Relaxed crystal structures

CrNbO4 (I41md), relaxed in HSE06:
{"group": "I4_1md", "cell": {"a": 6.569, "c": 5.998}, "sites": [["Cr", "4a", 0, 0, 0.997], ["Nb", "4a", 0, 0, 0.5079], ["O", "8b", 0, 0.3024, 0.9895], ["O", "8b", 0, 0.3047, 0.4947]]}

Cr2Ti2O7 (P21/c), relaxed in r2SCAN+U:
{"group": "P2_1/c", "cell": {"a": 14.297, "b": 4.994, "c": 7.104, "beta": 117.41}, "sites": [["Ti", "4e", 0.0417, 0.2439, 0.1378], ["Cr", "4e", 0.2245, 0.7561, 0.7274], ["Cr", "4e", 0.3129, 0.2524, 0.959], ["Ti", "4e", 0.4102, 0.7568, 0.2028], ["O", "4e", 0.0312, 0.0766, 0.3654], ["O", "4e", 0.0943, 0.5804, 0.5687], ["O", "4e", 0.1801, 0.0955, 0.7826], ["O", "4e", 0.26, 0.5918, 0.0068], ["O", "4e", 0.3211, 0.0535, 0.2146], ["O", "4e", 0.3783, 0.5937, 0.4219], ["O", "4e", 0.4575, 0.0874, 0.6523]]}

Cr2Ti2O7 (Pc), relaxed in r2SCAN+U:
{"group": "Pc", "cell": {"a": 12.807, "b": 4.986, "c": 7.066, "beta": 92.39}, "sites": [["Cr", "2a", 0, 0.0002, 0], ["Cr", "2a", 0.0856, 0.4987, 0.8565], ["Cr", "2a", 0.636, 0.4995, 0.7108], ["Cr", "2a", 0.9135, 0.4993, 0.6426], ["Ti", "2a", 0.2646, 0.0006, 0.4457], ["Ti", "2a", 0.3548, 0.4994, 0.2555], ["Ti", "2a", 0.5349, 0.003, 0.8616], ["Ti", "2a", 0.7373, 0.0056, 0.0661], ["O", "2a", 0.057, 0.3413, 0.6022], ["O", "2a", 0.1373, 0.155, 0.9583], ["O", "2a", 0.224, 0.3306, 0.3293], ["O", "2a", 0.2868, 0.1711, 0.69], ["O", "2a", 0.348, 0.3271, 0.0223], ["O", "2a", 0.4137, 0.1714, 0.3829], ["O", "2a", 0.4981, 0.3367, 0.7583], ["O", "2a", 0.5746, 0.157, 0.1129], ["O", "2a", 0.6357, 0.2981, 0.4607], ["O", "2a", 0.6962, 0.1576, 0.8105], ["O", "2a", 0.7726, 0.3381, 0.1609], ["O", "2a", 0.8607, 0.1554, 0.5429], ["O", "2a", 0.941, 0.3403, 0.8969], ["O", "2a", 0.9989, 0.1937, 0.2497]]}

Cr2Ti2O7 (P-1), relaxed in r2SCAN+U:
{"group": "P-1", "cell": {"a": 14.371, "b": 4.986, "c": 7.042, "alpha": 89.94, "beta": 116.88, "gamma": 89.61}, "sites": [["Ti", "2i", 0.0501, 0.241, 0.1349], ["Ti", "2i", 0.0439, 0.2398, 0.6474], ["Ti", "2i", 0.2176, 0.7437, 0.7179], ["Ti", "2i", 0.4203, 0.7475, 0.2046], ["Cr", "2i", 0.2303, 0.7467, 0.2278], ["Cr", "2i", 0.4047, 0.752, 0.6936], ["Cr", "2i", 0.32, 0.2484, 0.9654], ["Cr", "2i", 0.3162, 0.2502, 0.4587], ["O", "2i", 0.0308, 0.0768, 0.3663], ["O", "2i", 0.0305, 0.4199, 0.8625], ["O", "2i", 0.0944, 0.5786, 0.5668], ["O", "2i", 0.0949, 0.9199, 0.0685], ["O", "2i", 0.1816, 0.087, 0.7811], ["O", "2i", 0.1794, 0.4053, 0.2794], ["O", "2i", 0.2568, 0.59, -0.0044], ["O", "2i", 0.2605, 0.9059, 0.511], ["O", "2i", 0.3195, 0.0516, 0.213], ["O", "2i", 0.3175, 0.4478, 0.7121], ["O", "2i", 0.3752, 0.5913, 0.4134], ["O", "2i", 0.3809, 0.9091, 0.9275], ["O", "2i", 0.4553, 0.0948, 0.6432], ["O", "2i", 0.4567, 0.4115, 0.1495]]}
